Relaxed point defects in AgInMg2S4 (Cmmm)

Each is one defect in a periodic cell, named by the atoms that it adds and removes. Nearby atoms may have rearranged, and its site needn't be the most stable one. Unless it was free, the lattice is the bulk crystal's, which may come from another functional.

Ag in place of one S atom (Ag7In6Mg12S23, charge +1), loosely relaxed in r2SCAN+rVV10:
48
Lattice="-5.3094 3.7691 -7.4715 5.3094 3.7691 -7.4715 0 -7.5383 -7.4715" pbc="T T T"
Ag -0.02 1.556 -20.66
Ag 0.013 -0.117 -18.545
S 0.007 5.473 -16.914
S 0.001 -1.987 -16.76
Mg -2.644 -1.869 -16.792
Mg 2.653 -1.864 -16.798
S 0.005 1.916 -16.846
Ag -0.006 0.051 -14.953
In 0.007 3.769 -14.961
S -2.664 -3.733 -14.905
S 2.678 -3.723 -14.91
S -2.675 -0.009 -14.917
S 2.671 0.003 -14.925
S 0 -1.944 -13.078
Mg -2.457 -1.819 -13.067
Mg 2.452 -1.801 -13.066
Mg -2.656 1.918 -13.07
Mg 2.655 1.921 -13.067
S -0.006 2.002 -13.076
S -0.002 5.667 -13.085
In 0.012 -3.755 -11.198
S -2.636 -3.728 -11.22
S 2.655 -3.709 -11.22
S -2.65 -0.009 -11.239
Ag -0.015 0.045 -11.165
S 2.653 0.003 -11.229
S -2.619 3.801 -11.19
In 0.003 3.785 -11.204
S 2.625 3.801 -11.19
Mg -2.658 1.888 -9.355
Mg 2.666 1.883 -9.361
S 0.002 -5.565 -9.312
S -0.001 -1.962 -9.324
Mg -2.644 -1.858 -9.335
Mg 2.647 -1.855 -9.335
S 0.002 1.967 -9.317
S -2.688 0.028 -7.473
Ag 0.018 0.006 -7.46
S 2.702 0.024 -7.477
In -0.002 -3.755 -7.445
In 0.01 3.742 -7.447
S 0.006 -1.943 -5.606
Mg -2.656 1.904 -5.596
Mg 2.67 1.909 -5.596
S 0.023 1.964 -5.582
In 0 -3.899 -3.871
Ag 0.011 -0.006 -3.727
Ag 0.002 -0.173 -0.283

Ag in place of one S atom (Ag7In6Mg12S23, charge +3), loosely relaxed in r2SCAN+rVV10:
48
Lattice="-5.3094 3.7691 -7.4715 5.3094 3.7691 -7.4715 0 -7.5383 -7.4715" pbc="T T T"
Ag 0.014 -0.006 -18.691
Mg -2.616 -1.655 -17.018
S -0.049 -1.924 -16.859
Mg 2.629 -1.873 -16.804
S 0.022 1.971 -16.848
S -2.632 -0.08 -14.952
S 2.647 -0.003 -14.957
In 0.024 3.781 -14.966
Ag -2.825 -3.761 -14.937
S 2.578 -3.752 -14.94
Ag 0.023 0.015 -14.929
S 0.086 5.707 -13.204
S -0.071 -1.952 -13.077
S -5.246 -1.821 -13.052
Mg 2.606 -1.839 -13.096
Mg -2.633 1.902 -13.107
Mg 2.653 1.872 -13.072
S 0.006 2.037 -13.085
Mg -2.621 -1.706 -12.908
S -2.603 -3.811 -11.285
S 2.61 -3.698 -11.285
In -0.004 -3.755 -11.221
S -2.569 0.001 -11.2
Ag 0.038 0.001 -11.212
S 2.595 -0.013 -11.223
In 5.293 -0.001 -11.21
In 0.001 3.755 -11.186
S 2.613 3.699 -11.124
S -2.613 3.809 -11.137
Mg -2.622 1.713 -9.501
S -5.275 1.813 -9.38
S 0.013 -2.024 -9.297
Mg -2.628 -1.903 -9.314
Mg 2.661 -1.874 -9.337
Mg 2.618 1.836 -9.324
S -0.061 1.931 -9.331
S 0.038 -5.68 -9.246
In 0.015 -3.789 -7.454
Ag 0.018 -0.026 -7.489
S 2.686 0.01 -7.462
S -2.635 0.094 -7.453
In 0.026 3.765 -7.474
Ag 5.162 3.763 -7.516
S 0.014 -1.993 -5.585
S -0.027 1.923 -5.566
Mg 2.654 1.888 -5.616
Mg -2.603 1.65 -5.394
Ag 0.032 -0.028 -3.748

Ag in place of one S atom (Ag7In6Mg12S23, charge +2, atomic moments summing to 0.7 μB), loosely relaxed in r2SCAN+rVV10:
48
Lattice="-5.3094 3.7691 -7.4715 5.3094 3.7691 -7.4715 0 -7.5383 -7.4715" pbc="T T T"
Ag 0.027 0.008 -18.688
Mg -2.602 -1.685 -16.998
S -0.034 -1.919 -16.861
Mg 2.631 -1.888 -16.794
S 0.033 1.969 -16.841
S -2.634 -0.054 -14.957
S 2.686 -0.011 -14.956
In 0.038 3.776 -14.952
S 2.486 -3.76 -14.939
Ag 0.031 0.007 -14.946
S -0.039 -1.932 -13.056
S -5.237 -1.841 -13.089
Mg 2.614 -1.849 -13.1
Mg -2.626 1.905 -13.102
Mg 2.669 1.864 -13.073
S 0.018 2.001 -13.083
S 0.076 5.662 -13.137
Mg -2.593 -1.72 -12.93
S -2.597 -3.807 -11.264
S 2.627 -3.705 -11.279
In 0.004 -3.759 -11.221
In -5.306 0.001 -11.209
S -2.645 0.008 -11.201
Ag 0.049 -0.009 -11.221
S 2.686 -0.006 -11.211
S -2.607 3.807 -11.164
In 0.007 3.762 -11.197
S 2.633 3.706 -11.133
Mg -2.586 1.734 -9.476
S -0.027 1.918 -9.362
S 0.049 -5.652 -9.294
S 0.016 -1.995 -9.314
Mg -2.627 -1.903 -9.318
Mg 2.675 -1.869 -9.341
S -5.251 1.846 -9.338
Mg 2.616 1.852 -9.315
In 0.029 -3.783 -7.469
S -2.64 0.05 -7.452
Ag 0.039 -0.008 -7.485
S 2.713 0.01 -7.466
Ag -2.965 3.762 -7.463
In -0.148 3.766 -7.479
Ag 5.025 3.765 -7.493
S 0.027 -1.976 -5.591
S -0.016 1.917 -5.566
Mg 2.647 1.893 -5.625
Mg -2.589 1.674 -5.417
Ag 0.036 -0.023 -3.736

Ag in place of one Mg atom (Ag7In6Mg11S24, charge -1), loosely relaxed in r2SCAN+rVV10:
48
Lattice="-5.3094 3.7691 -7.4715 5.3094 3.7691 -7.4715 0 -7.5383 -7.4715" pbc="T T T"
Ag 0.017 0.014 -18.698
S -0.003 -1.954 -16.806
Mg -2.646 -1.88 -16.78
Mg 2.672 -1.905 -16.788
S 0.008 1.955 -16.823
S -0.025 5.584 -16.802
S -2.692 0.113 -15.036
Ag -5.289 -3.756 -14.924
In -0.011 -3.767 -14.941
Ag -0.014 -0.014 -14.928
S 2.681 0.018 -14.943
In 0.003 3.767 -14.947
S 0.106 -1.981 -13.072
Ag -2.661 -1.894 -13.079
Mg 2.655 -1.884 -13.078
S 5.203 -1.789 -13.083
Mg -2.65 1.855 -13.079
Mg 2.655 1.88 -13.08
S -0.001 1.956 -13.084
S 0.007 5.582 -13.071
In -0.011 -3.769 -11.214
S 2.632 -3.786 -11.213
In -5.291 -0.004 -11.216
Ag -0.016 -0.014 -11.229
S 2.678 0.009 -11.197
S -2.615 3.786 -11.237
In 0.004 3.77 -11.209
S 2.63 3.754 -11.213
S -2.613 -3.884 -11.121
S -2.69 0.093 -11.125
Mg -2.658 -1.892 -9.38
Mg 2.644 -1.866 -9.366
S 0.028 1.953 -9.357
S 0.031 -5.592 -9.343
S -0.026 -1.949 -9.341
Mg -2.652 1.883 -9.345
Mg 2.655 1.885 -9.341
S -2.613 3.673 -7.562
In 0.016 -3.771 -7.47
S -2.686 -0.017 -7.452
Ag -0.002 0.001 -7.489
S 2.687 0.014 -7.471
S 2.637 3.76 -7.486
S -0.004 -1.942 -5.598
Mg -2.652 1.908 -5.607
S 0.007 1.944 -5.614
Mg 2.659 1.888 -5.606
Ag 0.011 0 -3.725

Ag in place of one In atom (Ag7In5Mg12S24, charge -2), loosely relaxed in r2SCAN+rVV10:
48
Lattice="-5.3094 3.7691 -7.4715 5.3094 3.7691 -7.4715 0 -7.5383 -7.4715" pbc="T T T"
Ag 0.007 -0.006 -18.695
S 0 -1.902 -16.893
Mg -2.606 -1.924 -16.787
Mg 2.604 -1.92 -16.788
S 0.003 1.958 -16.796
S -0.004 5.564 -16.833
Ag -0.003 -0.049 -14.957
S 2.745 -3.763 -14.949
S -2.676 0.003 -14.938
S 2.678 0.001 -14.942
In -0.002 3.788 -14.945
Mg -2.603 -1.922 -13.105
Mg 2.603 -1.923 -13.104
Mg -2.648 1.884 -13.072
Mg 2.647 1.884 -13.071
S 0.002 1.963 -13.132
S -0.005 5.548 -13.061
S 0.001 -1.879 -12.965
S -2.626 -3.762 -11.205
In 0.001 -3.757 -11.238
S 2.629 -3.761 -11.202
S -2.716 0.005 -11.21
Ag -0.003 0 -11.215
S 2.712 -0.003 -11.215
S -2.631 3.762 -11.223
In -0.003 3.764 -11.188
S 2.625 3.765 -11.222
S 0 1.881 -9.465
S 0.008 -5.544 -9.362
Mg -2.644 -1.882 -9.354
Mg 2.648 -1.882 -9.353
S 0.001 -1.961 -9.294
Mg -2.602 1.924 -9.321
Mg 2.603 1.923 -9.32
In 0.001 -3.781 -7.475
S -2.681 0 -7.484
S 2.676 -0.001 -7.487
Ag 0.002 0.053 -7.469
S -2.748 3.767 -7.477
Ag -0.004 3.77 -7.479
S 0.005 -5.564 -5.593
S -0.001 -1.953 -5.627
Mg -2.605 1.923 -5.638
Mg 2.609 1.924 -5.64
S 0.001 1.905 -5.532
In -0.001 -3.767 -3.743
Ag -0.007 0.008 -3.726
Ag -0.002 -0.001 -0.007

Ag in place of one In atom (Ag7In5Mg12S24, charge -1, atomic moments summing to 0.8 μB), loosely relaxed in r2SCAN+rVV10:
48
Lattice="-5.3094 3.7691 -7.4715 5.3094 3.7691 -7.4715 0 -7.5383 -7.4715" pbc="T T T"
Ag 0.01 -0.032 -18.643
S 0.007 5.561 -16.85
S -0.001 -1.967 -16.818
Mg -2.637 -1.925 -16.787
Mg 2.635 -1.925 -16.787
S 0.005 1.949 -16.802
Ag -0.004 -0.016 -14.959
S -2.78 -3.765 -14.946
S -2.689 0.002 -14.943
S 2.687 0 -14.948
In 0.001 3.791 -14.945
Mg -2.63 -1.918 -13.102
Mg 2.634 -1.919 -13.102
Mg -2.652 1.881 -13.074
S 0.004 1.945 -13.107
Mg 2.651 1.88 -13.075
S 0.009 -1.921 -13.021
S -0.005 5.557 -13.031
S -2.639 -3.768 -11.199
S 2.645 -3.765 -11.197
In 0.004 -3.749 -11.224
S -2.682 -0.002 -11.217
Ag -0.001 0 -11.214
S 2.68 0.004 -11.207
S -2.646 3.768 -11.229
In -0.006 3.753 -11.203
S 2.638 3.77 -11.226
S 0.005 -5.554 -9.393
Mg 2.651 -1.879 -9.35
S -0.01 1.923 -9.407
Mg -2.65 -1.879 -9.35
S -0.004 -1.943 -9.318
Mg -2.634 1.923 -9.323
Mg 2.63 1.921 -9.322
In -0.003 -3.788 -7.478
S -2.688 0.002 -7.478
Ag 0.006 0.018 -7.468
S 2.688 -0.001 -7.483
Ag 0 3.769 -7.478
S 2.779 3.769 -7.479
S -0.007 -5.56 -5.576
S -0.004 -1.946 -5.624
Mg -2.636 1.929 -5.639
Mg 2.638 1.928 -5.639
S 0.001 1.97 -5.607
Ag -0.011 0.035 -3.783
In -0.001 -3.768 -3.742
Ag 0 -0.001 -0.006

Mg in place of one S atom (Ag6In6Mg13S23, charge +2), relaxed in r2SCAN+rVV10:
48
Lattice="-5.3094 3.7691 -7.4715 5.3094 3.7691 -7.4715 0 -7.5383 -7.4715" pbc="T T T"
Mg -0.292 0.563 -20.914
In -0.026 3.164 -19.167
Ag 0.091 -0.073 -18.339
S -0.006 5.281 -17.02
Mg -2.623 -1.81 -16.761
Mg 2.679 -1.819 -16.763
S 0.005 1.954 -16.781
S 0.014 -2.011 -16.687
S -2.702 0.024 -14.889
Ag -0.018 0.098 -14.926
S 2.687 0.066 -14.913
In 0.009 3.836 -14.943
S -2.804 -3.656 -14.784
S 2.878 -3.591 -14.784
S -0.037 -1.916 -13.121
Mg 2.368 -1.668 -13.056
Mg -2.489 -1.782 -13.033
Mg -2.659 1.924 -13.032
Mg 2.67 1.941 -13.026
S 0 2.071 -13.038
S 0.008 5.685 -13.002
S -2.63 -3.706 -11.18
In 0.04 -3.656 -11.204
S 2.721 -3.673 -11.222
S -2.673 -0.025 -11.241
S 2.641 0.004 -11.231
Ag -0.034 0.128 -11.189
S -2.64 3.814 -11.119
In 0.002 3.782 -11.125
S 2.645 3.819 -11.126
S 0.021 -1.838 -9.375
Mg -2.695 1.803 -9.386
Mg 2.724 1.827 -9.383
S 0.01 -5.385 -9.282
Mg -2.657 -1.805 -9.315
Mg 2.68 -1.804 -9.314
S 0.032 1.97 -9.247
In -0.002 -3.578 -7.519
Ag 0.014 0.013 -7.357
S -2.666 0.073 -7.424
S 2.684 0.069 -7.424
In -0.051 3.733 -7.415
S 0.01 -2.013 -5.559
Mg -2.649 1.919 -5.54
Mg 2.656 1.888 -5.547
S 0.048 2.021 -5.528
Ag -0.005 -0.045 -3.849
Ag 0.171 -0.135 -1.019

Mg in place of one S atom (Ag6In6Mg13S23, charge +4), relaxed in r2SCAN+rVV10:
48
Lattice="-5.3094 3.7691 -7.4715 5.3094 3.7691 -7.4715 0 -7.5383 -7.4715" pbc="T T T"
Mg 0.833 0.142 -20.39
Ag -0.227 -0.043 -18.002
Mg -2.735 -1.847 -16.861
Mg 2.598 -1.889 -16.813
S 0.023 2.088 -16.82
S 0.036 5.597 -16.762
S -0.057 -2.124 -16.702
S -2.733 0.114 -15.063
Ag 0.023 0.072 -15.008
S 2.768 -3.723 -14.879
S 2.714 -0.019 -14.949
In -0.003 3.81 -14.897
S -2.929 -3.513 -14.769
Mg -2.283 -1.515 -13.274
S 0.057 -1.918 -13.161
Mg 2.5 -1.826 -13.115
Mg 2.624 1.88 -13.099
Mg -2.686 1.977 -13.108
S -0.032 1.97 -13.085
S -0.026 5.498 -12.953
S 2.688 -3.699 -11.303
In -0.025 -3.644 -11.287
S -2.764 -0.036 -11.332
S 2.762 -0.042 -11.283
Ag 0.026 0.08 -11.303
S -2.798 -3.748 -11.192
S -2.7 3.766 -11.161
In -0.024 3.676 -11.138
S 2.668 3.705 -11.147
S -0.058 -1.786 -9.493
S -0.049 -5.376 -9.441
Mg -2.682 -1.82 -9.356
Mg 2.631 -1.77 -9.376
Mg -2.663 1.838 -9.389
S -0.043 1.898 -9.297
Mg 2.67 1.874 -9.317
In -0.029 -3.534 -7.682
S -2.668 0.033 -7.476
S 2.668 0.067 -7.469
Ag 0.006 0.005 -7.398
In 0.116 3.669 -7.447
S -0.021 -2.035 -5.652
Mg 2.658 1.878 -5.562
S -0.022 2.001 -5.578
Mg -2.535 1.642 -5.526
In -0.003 -3.62 -3.668
Ag -0.016 0.011 -3.739
Ag -0.106 0.175 -0.432

Mg in place of one S atom (Ag6In6Mg13S23, charge +3, atomic moments summing to 0.4 μB), relaxed in r2SCAN+rVV10:
48
Lattice="-5.3094 3.7691 -7.4715 5.3094 3.7691 -7.4715 0 -7.5383 -7.4715" pbc="T T T"
Mg 0.722 0.41 -20.414
Ag -0.285 -0.077 -18.013
Mg -2.731 -1.871 -16.816
Mg 2.602 -1.872 -16.8
S 0.04 2.046 -16.808
S -0.033 -2.114 -16.685
S -2.706 0.103 -15.037
Ag 0.027 0.079 -14.97
S 2.738 -3.736 -14.903
S 2.699 -0.007 -14.929
In -0.003 3.855 -14.919
S -2.869 -3.561 -14.758
Mg -2.264 -1.529 -13.232
S 0.085 -1.94 -13.142
Mg 2.555 -1.833 -13.099
Mg 2.635 1.906 -13.085
Mg -2.673 1.982 -13.095
S -0.024 2.026 -13.085
S -0.023 5.628 -12.977
S 2.616 -3.701 -11.273
In -5.294 -0.102 -11.326
S -2.675 0.002 -11.309
S 2.713 -0.022 -11.267
Ag 0.031 0.081 -11.274
S -2.786 -3.711 -11.216
In -0.06 -3.676 -11.247
In -0.017 3.733 -11.155
S -2.677 3.798 -11.163
S 2.643 3.754 -11.172
S -0.053 -5.42 -9.371
S -0.051 -1.833 -9.425
Mg 2.617 -1.768 -9.368
S -5.275 1.712 -9.446
Mg -2.669 1.834 -9.414
Mg 2.684 1.869 -9.362
Mg -2.666 -1.822 -9.347
S -0.043 1.913 -9.307
In -0.019 -3.605 -7.593
S -2.687 0.056 -7.473
S 2.678 0.071 -7.468
Ag 0.003 0.009 -7.409
In 0.092 3.654 -7.43
S -0.006 -2.01 -5.633
Mg -2.592 1.77 -5.558
Mg 2.653 1.907 -5.569
S -0.024 1.971 -5.557
Ag -0.014 -0.006 -3.722
Ag -0.08 -0.011 -0.529

Mg in place of one Ag atom (Ag5In6Mg13S24, charge +1), relaxed in r2SCAN+rVV10:
48
Lattice="-5.3094 3.7691 -7.4715 5.3094 3.7691 -7.4715 0 -7.5383 -7.4715" pbc="T T T"
Ag 0.002 0.001 -18.655
S -0.006 -1.97 -16.809
Mg -2.649 -1.876 -16.822
Mg 2.649 -1.876 -16.822
S 0.006 1.979 -16.838
S -0.003 5.657 -16.76
Ag 0.002 0.015 -14.961
S 2.68 -0.004 -14.95
S -2.676 -0.001 -14.948
In 0.003 3.778 -14.946
Mg -2.642 -1.877 -13.076
S -0.004 -1.949 -13.1
Mg 2.643 -1.877 -13.075
Mg -2.65 1.886 -13.089
Mg 2.652 1.886 -13.088
S 0.004 1.973 -13.08
S 0 5.664 -13.124
S -2.611 -3.78 -11.208
In 0.002 -3.769 -11.219
S 2.617 -3.778 -11.206
S -2.697 0.002 -11.214
Ag 0.002 -0.001 -11.215
S 2.702 -0.004 -11.214
S -2.612 3.776 -11.222
In 0.002 3.767 -11.208
S 2.616 3.778 -11.22
Mg -2.641 1.875 -9.351
Mg 2.644 1.875 -9.35
S 0.004 -5.666 -9.303
S -0.001 -1.976 -9.348
Mg -2.649 -1.887 -9.339
Mg 2.654 -1.889 -9.338
S 0.006 1.946 -9.329
In 0.003 -3.781 -7.481
S -2.675 0.002 -7.477
Ag 0.002 -0.018 -7.468
S 2.681 -0.001 -7.479
S -2.705 3.768 -7.476
In 0.003 3.768 -7.478
S 2.711 3.769 -7.479
S 0.007 -5.66 -5.668
S -0.003 -1.98 -5.589
Mg -2.647 1.873 -5.605
Mg 2.651 1.874 -5.605
S 0.008 1.968 -5.619
Ag 0.001 -0.005 -3.771
In 0.003 -3.77 -3.743
Mg 0.002 -0.001 -0.006

In in place of one S atom (Ag6In7Mg12S23, charge +1), loosely relaxed in r2SCAN+rVV10:
48
Lattice="-5.3094 3.7691 -7.4715 5.3094 3.7691 -7.4715 0 -7.5383 -7.4715" pbc="T T T"
In -0.031 0.719 -21.334
Ag -0.001 0.097 -18.559
S 0.018 -1.937 -16.77
Mg 2.62 -1.849 -16.757
Mg -2.523 -1.723 -16.778
S -0.054 1.853 -16.634
In 0.067 -3.753 -14.915
In -0.037 3.807 -14.915
S -2.529 -3.734 -14.769
S 2.697 -3.706 -14.835
S -2.793 -0.055 -14.833
S 2.678 -0.011 -14.837
Ag -0.06 0.051 -14.817
S -0.004 -1.916 -13.075
Mg -2.461 -1.829 -12.979
Mg -2.728 1.908 -12.986
Mg 2.611 1.898 -12.98
S -0.048 2.036 -13.009
S -0.037 5.632 -13.049
Mg 2.438 -1.745 -12.948
In 5.169 -0.442 -11.515
S -2.694 -3.708 -11.17
In -0.02 -3.683 -11.164
S 2.648 -3.693 -11.166
S -2.674 -0.045 -11.199
S 2.483 0.022 -11.157
Ag -0.091 0.101 -11.152
S -2.65 3.794 -11.098
In -0.017 3.809 -11.149
S 2.61 3.812 -11.133
S 5.18 1.527 -9.474
Mg -2.5 1.64 -9.359
S -0.116 -5.46 -9.296
Mg -2.737 -1.867 -9.276
S -0.043 -1.899 -9.325
Mg 2.611 -1.791 -9.275
Mg 2.676 1.86 -9.303
S 0.041 1.982 -9.261
Ag -4.444 3.606 -8.87
In -0.06 -3.624 -7.471
S -2.692 0.016 -7.413
Ag -0.023 0.038 -7.364
S 2.629 0 -7.381
S -0.042 -1.939 -5.6
Mg -2.655 1.88 -5.536
Mg 2.637 1.881 -5.547
S 0.023 2.053 -5.516
Ag -0.108 0.013 -3.963

In in place of one S atom (Ag6In7Mg12S23, charge +3), relaxed in r2SCAN+rVV10:
48
Lattice="-5.3094 3.7691 -7.4715 5.3094 3.7691 -7.4715 0 -7.5383 -7.4715" pbc="T T T"
In -0.188 0.923 -20.566
Ag 0.09 -0.165 -18.132
S -0.001 5.459 -16.905
Mg -2.632 -1.886 -16.782
Mg 2.672 -1.877 -16.798
S 0.007 1.986 -16.828
S 0.002 -2.104 -16.671
S 2.702 0.022 -14.963
Ag -0.015 0.064 -14.955
S -2.699 -3.733 -14.873
S 2.758 -3.684 -14.853
S -2.715 -0.011 -14.935
In 0.006 3.821 -14.921
S -0.04 -1.939 -13.128
Mg -2.458 -1.805 -13.102
Mg 2.342 -1.695 -13.109
Mg -2.65 1.926 -13.082
Mg 2.658 1.941 -13.079
S -0.004 2.03 -13.073
S -0.007 5.716 -13.012
S 2.716 -3.667 -11.258
In 5.302 -0.054 -11.263
S -2.723 -0.026 -11.283
S 2.707 -0.002 -11.265
Ag -0.034 0.077 -11.278
S -2.647 -3.706 -11.235
In 0.022 -3.701 -11.234
S -2.641 3.787 -11.174
In 0.007 3.757 -11.16
S 2.656 3.791 -11.175
Mg -2.648 -1.821 -9.354
S 0.01 -1.831 -9.424
Mg -2.636 1.869 -9.352
Mg 2.659 1.869 -9.361
S 0.019 -5.446 -9.332
Mg 2.662 -1.825 -9.348
S 0.03 1.908 -9.328
In -0.001 -3.59 -7.605
S -2.685 0.042 -7.463
S 2.698 0.037 -7.464
Ag 0.012 0.016 -7.411
In 0.009 3.641 -7.423
S 0.002 -2.032 -5.623
Mg -2.64 1.893 -5.572
Mg 2.659 1.877 -5.57
S 0.038 1.951 -5.546
Ag 0.013 -0.015 -3.742
Ag 0.065 -0.076 -0.614

In in place of one S atom (Ag6In7Mg12S23, charge -1), relaxed in r2SCAN+rVV10:
48
Lattice="-5.3094 3.7691 -7.4715 5.3094 3.7691 -7.4715 0 -7.5383 -7.4715" pbc="T T T"
In 0.085 1.613 -20.59
Ag 0.063 -0.035 -18.469
S -0.018 5.495 -16.866
S 0.03 -1.994 -16.82
Mg -2.649 -1.868 -16.799
Mg 2.714 -1.862 -16.798
S 0.005 2.007 -16.763
S -2.524 0.036 -14.979
Ag 0.022 0.052 -15.008
S 2.701 -3.682 -14.884
S 2.561 0.011 -14.918
In -0.008 3.754 -14.912
Mg -2.384 -1.832 -13.174
Mg -2.701 1.883 -13.084
S -0.003 1.933 -13.05
Mg 2.649 1.926 -13.088
S 0.001 5.576 -13.101
S 0.027 -1.967 -13.044
Mg 2.437 -1.669 -12.975
S -2.735 -0.077 -11.309
In 5.062 -0.05 -11.312
S -2.558 -3.775 -11.202
In 0.035 -3.813 -11.178
S 2.642 -3.729 -11.206
In 0.017 3.75 -11.23
S -2.583 3.755 -11.192
S 2.613 3.797 -11.205
Ag -0.176 0.019 -11.127
S 2.413 0.082 -11.121
S 0.027 -5.709 -9.464
Mg -2.679 -1.877 -9.358
Mg -2.669 1.872 -9.377
S -0.009 -2.006 -9.294
Mg 2.646 -1.859 -9.311
S 0.031 1.948 -9.336
Mg 2.658 1.919 -9.321
Ag -5.229 3.624 -7.704
S -2.676 0.036 -7.505
Ag 0 0.002 -7.497
S 2.667 0.031 -7.455
In 0.058 3.743 -7.473
S -2.527 3.777 -7.492
In 0.026 -3.809 -7.441
S -0.027 -1.81 -5.573
Mg -2.637 1.912 -5.604
Mg 2.688 1.909 -5.587
S 0.045 1.969 -5.64
Ag 0.018 0.011 -3.79

In in place of one S atom (Ag6In7Mg12S23, charge +2, atomic moments summing to 0.6 μB), loosely relaxed in r2SCAN+rVV10:
48
Lattice="-5.3094 3.7691 -7.4715 5.3094 3.7691 -7.4715 0 -7.5383 -7.4715" pbc="T T T"
In -0.081 0.714 -21.351
Ag -0.001 0.097 -18.579
S 0.002 -1.943 -16.759
Mg 2.602 -1.855 -16.765
Mg -2.507 -1.669 -16.815
S -0.047 1.884 -16.678
In 0.044 -3.754 -14.915
S -2.782 -0.054 -14.852
In -0.042 3.797 -14.895
S 2.699 -3.71 -14.846
S 2.678 -0.014 -14.842
Ag -0.052 0.055 -14.85
S -2.574 -3.751 -14.706
S -0.024 -1.906 -13.065
S -0.049 5.653 -13.061
Mg -2.482 -1.835 -12.978
Mg 2.412 -1.769 -12.98
Mg -2.701 1.901 -13.01
Mg 2.604 1.881 -12.993
S -0.051 2.022 -13.008
In 5.233 -0.246 -11.292
S -2.694 -3.719 -11.152
In -0.026 -3.685 -11.178
S 2.644 -3.685 -11.18
S -2.703 -0.054 -11.197
S 2.586 -0.011 -11.174
Ag -0.049 0.079 -11.175
S -2.657 3.786 -11.115
In -0.026 3.806 -11.148
S 2.598 3.788 -11.138
S 5.176 1.615 -9.382
S -0.141 -5.464 -9.304
Mg -2.715 -1.896 -9.264
S -0.038 -1.882 -9.335
Mg 2.609 -1.808 -9.271
Mg -2.493 1.619 -9.339
Mg 2.652 1.868 -9.284
S 0.027 1.975 -9.272
Ag -4.337 3.696 -8.941
In -0.051 -3.641 -7.512
S -2.696 -0.003 -7.399
S 2.62 -0.007 -7.384
Ag -0.024 0.021 -7.344
S -0.026 -2.037 -5.576
Mg 2.624 1.882 -5.553
Mg -2.666 1.865 -5.515
S 0.022 2.041 -5.53
Ag -0.134 -0.016 -4.01

In in place of one S atom (Ag6In7Mg12S23, charge -2, atomic moments summing to 0.5 μB), relaxed in r2SCAN+rVV10:
48
Lattice="-5.3094 3.7691 -7.4715 5.3094 3.7691 -7.4715 0 -7.5383 -7.4715" pbc="T T T"
In 0.032 1.684 -20.59
Ag 0.011 -0.032 -18.517
S 0.001 -1.982 -16.829
Mg -2.68 -1.874 -16.784
Mg 2.69 -1.872 -16.793
S -0.001 5.515 -16.836
S 0.011 1.995 -16.746
S -2.533 0.047 -14.954
Ag 0.007 0.032 -15
S 2.546 0.025 -14.968
In -0.001 3.745 -14.908
S 0.016 -1.979 -13.052
Mg -2.448 -1.771 -13.073
Mg 2.485 -1.773 -13.068
Mg -2.682 1.89 -13.073
Mg 2.681 1.897 -13.08
S -0.012 5.567 -13.094
S 0.018 1.923 -13.046
In 5.264 -0.023 -11.305
S -2.588 -3.77 -11.19
In 0.008 -3.824 -11.183
S 2.612 -3.789 -11.179
S -2.566 0.04 -11.178
S 2.527 0.042 -11.178
S -2.596 3.771 -11.208
In 0.003 3.75 -11.23
S 2.601 3.795 -11.21
Ag -0.018 0.005 -11.144
S 0.007 -5.71 -9.459
Mg -2.65 1.887 -9.352
Mg 2.648 1.887 -9.351
S 0.008 -2.008 -9.309
Mg -2.676 -1.865 -9.346
Mg 2.68 -1.866 -9.338
S 0.014 1.951 -9.34
S -2.674 0.028 -7.469
Ag 0.001 0.013 -7.533
S 2.676 0.018 -7.47
In 0.004 3.739 -7.484
S -2.578 3.777 -7.488
S 2.597 3.754 -7.5
In 0.004 -3.786 -7.437
S 0.001 -1.744 -5.596
Mg -2.662 1.916 -5.602
Mg 2.659 1.901 -5.604
S -0.001 1.965 -5.644
Ag 0.002 0.013 -3.771
Ag 0.011 -0.115 -0.174

In in place of one Ag atom (Ag5In7Mg12S24, charge +2), relaxed in r2SCAN+rVV10:
48
Lattice="-5.3094 3.7691 -7.4715 5.3094 3.7691 -7.4715 0 -7.5383 -7.4715" pbc="T T T"
Ag 0.003 0 -18.626
S -0.003 -1.984 -16.81
Mg -2.627 -1.852 -16.843
Mg 2.628 -1.851 -16.843
S 0.006 1.99 -16.846
S 0.004 5.66 -16.76
S -2.683 -0.008 -14.952
Ag 0.002 0.03 -14.981
S 2.683 -0.007 -14.956
In 0.004 3.759 -14.937
Mg -2.621 -1.853 -13.07
S -0.002 -1.93 -13.134
Mg 2.623 -1.852 -13.069
Mg -2.649 1.885 -13.092
Mg 2.651 1.884 -13.092
S 0.004 1.975 -13.07
S 0.006 5.674 -13.123
In 0.001 -3.715 -11.262
S -2.606 -3.775 -11.22
S 2.61 -3.775 -11.216
S -2.703 0.001 -11.213
Ag 0.002 -0.002 -11.217
S 2.707 -0.004 -11.215
In 0.002 3.714 -11.165
S -2.605 3.773 -11.212
S 2.61 3.773 -11.208
S 0.001 -1.976 -9.357
Mg -2.62 1.849 -9.359
Mg 2.624 1.849 -9.358
S -0.001 -5.676 -9.304
Mg -2.647 -1.887 -9.335
Mg 2.653 -1.888 -9.335
S 0.006 1.927 -9.294
In 0 -3.761 -7.49
S -2.678 0.004 -7.472
S 2.686 0.006 -7.475
S -2.697 3.767 -7.48
In 0.002 3.768 -7.478
S 2.702 3.769 -7.476
Ag 0.001 -0.031 -7.442
S 0 -5.662 -5.668
S -0.002 -1.992 -5.58
Mg -2.626 1.849 -5.585
Mg 2.631 1.85 -5.584
S 0.007 1.982 -5.616
Ag 0 -0.002 -3.799
In 0.002 -3.771 -3.743
In 0.002 -0.001 -0.006
